Relaxed surfaces of WAl3 (C2/m)

Miller indices refer to the conventional cell with roughly a = 16.3 Å, b = 3.6 Å, c = 8.3 Å, beta = 102.1°. A slab's termination, or an adsorbate's site, needn't be the most stable one. Unless it was free, the lattice is the bulk crystal's, which may come from another functional.

A (312) slab (60 Al and 20 W atoms), relaxed in r2SCAN:
80
Lattice="9.8028 0 0 -2.541 10.7028 0 0 0 24.2149" pbc="T T F"
Al 5.243 6.394 7.304
Al 9.104 0.272 7.405
Al 8.432 3.074 7.438
Al 0.638 5.169 7.372
Al 0.055 7.701 7.399
Al 2.006 9.695 7.417
Al 3.943 1.595 7.503
Al 5.896 3.643 7.466
Al 7.284 8.335 7.476
Al 4.526 9.057 7.473
Al 1.361 2.281 7.574
Al 3.224 4.387 7.584
W 6.552 1.043 7.729
W 7.781 5.735 7.67
W 2.666 7.025 7.82
W -0.602 10.307 7.897
W -0.288 1.778 9.662
Al -0.939 4.425 9.719
Al 6.32 5.119 9.736
Al -1.447 7.215 9.739
Al 5.02 0.417 9.779
Al 6.994 2.421 9.789
Al 3.768 5.724 9.83
W 5.69 7.765 9.778
Al 3.154 8.462 9.82
Al 5.067 10.446 9.79
W 4.41 3.081 9.891
Al 1.733 3.691 9.929
Al 1.194 6.397 9.889
W 0.531 9.143 9.869
Al -2.185 9.843 9.922
Al 2.371 1.137 9.963
W 7.414 3.783 11.938
Al 6.887 6.426 11.998
Al 4.297 7.103 12.023
Al 8.254 1.104 12.085
Al 5.578 1.696 12.051
Al 0.31 2.997 12.13
Al 4.91 4.389 12.079
Al 6.291 9.169 12.058
W 3.637 9.732 12.055
Al 1.112 10.415 12.136
Al 2.986 2.405 12.164
W 2.386 5.072 12.16
Al -0.268 5.635 12.157
Al 1.726 7.701 12.192
Al -0.864 8.378 12.217
W 1.149 0.318 12.277
Al 6.831 0.41 14.286
W 4.154 1.02 14.324
Al 6.193 2.964 14.252
Al 8.207 4.961 14.293
W 5.492 5.661 14.346
Al 4.828 8.407 14.326
Al 1.57 1.68 14.426
Al 3.543 3.684 14.436
Al 0.956 4.358 14.425
Al 2.868 6.343 14.395
W 0.333 7.039 14.437
Al 2.255 9.08 14.385
Al 7.469 7.589 14.476
Al -0.297 9.685 14.478
Al 6.962 10.379 14.496
W 8.852 2.324 14.553
W 6.624 4.497 16.318
W 3.357 7.779 16.395
W 2.012 3.058 16.485
W -1.759 9.069 16.545
Al 7.203 1.82 16.641
Al 2.799 10.417 16.631
Al 2.667 0.458 16.749
Al 4.62 2.507 16.712
Al 1.497 5.747 16.742
Al -1.261 6.469 16.739
Al 0.131 1.028 16.776
Al -0.54 3.83 16.81
Al 4.016 5.109 16.798
Al 5.968 7.103 16.816
Al 5.384 9.635 16.843
Al 0.78 8.41 16.911

A (51-2) slab (60 Al and 20 W atoms), relaxed in r2SCAN:
80
Lattice="10.5127 0 0 -3.9616 10.2622 0 0 0 23.7611" pbc="T T F"
Al 7.416 0.678 7.187
Al 7.256 7.78 7.164
Al 10.301 0.127 7.277
Al 6.436 3.313 7.34
Al 0.493 4.586 7.299
Al 8.227 5.185 7.315
Al 2.572 6.479 7.281
Al 1.557 1.998 7.405
Al -0.343 7.223 7.388
Al 4.406 8.328 7.353
Al 4.494 1.3 7.519
W 9.186 2.652 7.546
Al 3.646 3.954 7.494
W 5.434 5.878 7.549
W 1.561 9.087 7.599
W -1.409 9.699 7.603
Al 9.067 0.925 9.579
W 6.303 1.559 9.565
Al 0.307 2.899 9.616
Al 7.997 3.54 9.607
Al 7.022 6.105 9.622
Al 1.153 7.49 9.628
Al -1.633 8.018 9.625
W 6.086 8.652 9.579
Al 3.269 9.299 9.613
Al 1.336 0.302 9.653
W 3.037 2.279 9.705
Al 5.162 4.139 9.696
Al 2.135 4.819 9.684
W -0.674 5.461 9.662
Al 4.252 6.658 9.747
Al 0.244 10.014 9.709
W 0.187 1.164 11.821
Al 7.852 1.78 11.813
Al 4.842 2.532 11.807
W 6.982 4.343 11.837
Al -1.857 6.312 11.839
Al -2.86 8.85 11.842
Al 2.97 0.557 11.919
Al 1.967 3.095 11.922
Al -0.815 3.702 11.885
W 3.64 5.063 11.925
Al 0.925 5.705 11.876
Al 2.771 7.627 11.949
W -0.077 8.242 11.94
Al 4.878 9.411 11.904
Al 1.783 10.258 11.857
Al 5.781 6.874 11.955
Al 6.37 2.748 14.014
Al 7.354 0.108 14.148
Al 1.743 1.389 14.136
Al 9.469 1.917 14.133
Al 3.6 3.302 14.139
W 0.784 3.945 14.099
Al 8.488 4.588 14.077
Al 5.461 5.268 14.065
Al -0.197 6.507 14.145
W 7.586 7.127 14.056
Al -1.226 9.104 14.109
Al 6.417 9.655 14.052
W 4.536 0.755 14.182
Al 2.625 5.866 14.154
W 4.32 7.848 14.196
Al 1.556 8.482 14.182
W 9.062 0.319 16.162
W 5.189 3.529 16.212
W 1.436 6.755 16.215
Al 6.128 8.106 16.242
W -2.443 9.97 16.158
Al 6.977 5.453 16.267
Al 6.217 1.078 16.408
Al 0.453 2.184 16.373
Al 2.395 4.221 16.446
Al 4.187 6.094 16.422
Al -1.447 7.409 16.356
Al 8.051 2.928 16.48
Al -0.383 4.82 16.462
Al 0.322 9.28 16.485
Al 3.367 1.627 16.597
Al 3.207 8.729 16.574

A (100) slab (24 Al and 8 W atoms), relaxed in r2SCAN:
32
Lattice="3.6102 0 0 0 8.2989 0 0 0 28.7941" pbc="T T F"
Al 0 1.52 7.419
Al 1.805 3.686 7.434
Al 0 5.836 7.427
W 1.805 7.83 7.714
Al 1.805 1.634 9.393
W 0 3.677 9.45
Al 1.805 5.73 9.408
Al 0 7.822 9.47
W 1.805 7.823 11.339
Al 0 1.575 11.376
Al 1.805 3.717 11.36
Al 0 5.787 11.417
W 0 3.667 13.203
Al 1.805 1.623 13.313
Al 1.805 5.803 13.445
Al 0 7.798 13.397
Al 1.805 3.955 15.349
Al 0 1.96 15.397
Al 1.805 8.135 15.481
W 0 6.09 15.591
Al 0 3.971 17.377
Al 1.805 6.041 17.434
Al 0 8.183 17.418
W 1.805 1.934 17.455
Al 0 1.936 19.324
W 0 6.081 19.344
Al 1.805 4.027 19.386
Al 1.805 8.124 19.401
W 1.805 1.928 21.08
Al 0 3.922 21.367
Al 1.805 6.071 21.36
Al 0 8.237 21.376

A (40-1) slab (72 Al and 24 W atoms), relaxed in r2SCAN with the first 36 atoms held:
96
Lattice="7.2204 0 0 1.8051 16.8965 0 0 0 26.5137" pbc="T T F"
Al 3.61 9.383 11.113
Al 7.22 9.383 11.113
Al 1.805 4.853 11.295
Al 5.415 4.853 11.295
Al 3.61 0.188 11.559
Al 7.22 0.188 11.559
Al 3.61 12.554 11.741
Al 7.22 12.554 11.741
Al 1.805 7.661 12.109
Al 5.415 7.661 12.109
Al 3.61 2.952 12.301
Al 7.22 2.952 12.301
Al 3.61 15.262 12.526
Al 7.22 15.262 12.526
Al 1.805 10.697 12.788
Al 5.415 10.697 12.788
W 3.61 5.677 12.935
W 7.22 5.677 12.935
W 1.805 1.114 13.203
W 5.415 1.114 13.203
W 1.805 13.51 13.575
W 5.415 13.51 13.575
W 3.61 8.947 13.844
W 7.22 8.947 13.844
Al 1.805 3.928 13.991
Al 5.415 3.928 13.991
Al 1.805 16.26 14.252
Al 5.415 16.26 14.252
Al 3.61 11.673 14.477
Al 7.22 11.673 14.477
Al 1.805 6.963 14.67
Al 5.415 6.963 14.67
Al 3.61 2.071 15.037
Al 7.22 2.071 15.037
Al 3.61 14.437 15.219
Al 7.22 14.437 15.219
Al 1.806 12.235 7.446
Al 3.609 7.61 7.645
Al 7.222 7.608 7.645
Al 1.829 2.896 7.919
Al 5.391 2.896 7.92
Al 3.603 10.342 8.337
Al 7.228 10.342 8.336
Al 5.415 14.878 8.341
Al 1.805 14.93 8.363
Al 1.806 5.697 8.611
Al 5.414 5.698 8.61
Al 3.61 1.001 8.806
Al 7.221 1.031 8.818
W 3.596 13.084 9.116
W 7.235 13.085 9.114
W 1.805 8.487 9.312
W 5.416 8.498 9.293
W 3.611 3.924 9.637
W 7.22 3.91 9.619
Al 5.416 11.307 9.944
W 3.611 16.206 9.946
W 7.219 16.206 9.946
Al 1.804 11.28 10.05
Al 3.609 6.71 10.311
Al 7.221 6.707 10.312
Al 1.81 2.06 10.53
Al 5.41 2.06 10.53
Al 1.805 14.23 10.824
Al 5.416 14.247 10.814
Al 1.81 9.734 15.503
Al 5.41 9.737 15.501
Al 3.61 5.2 15.683
Al 7.221 5.204 15.683
Al 1.801 0.358 15.949
Al 5.42 0.358 15.95
Al 1.805 12.551 16.237
Al 5.416 12.552 16.234
Al 7.22 7.89 16.441
Al 3.611 7.871 16.523
W 1.805 15.29 16.848
W 5.415 15.3 16.836
Al 1.829 3.309 16.922
Al 5.392 3.309 16.923
W 3.611 10.687 17.143
W 7.22 10.7 17.123
W 1.793 6.127 17.421
W 5.427 6.126 17.42
W 3.61 1.472 17.624
W 7.221 1.514 17.617
Al 3.618 13.573 17.949
Al 7.213 13.569 17.948
Al 1.806 8.854 18.168
Al 5.415 8.857 18.169
Al 7.221 4.295 18.433
Al 3.61 4.414 18.427
Al 3.599 16.62 18.422
Al 7.232 16.62 18.422
Al 1.806 11.62 18.821
Al 5.414 11.633 18.829
Al 7.219 6.984 19.078
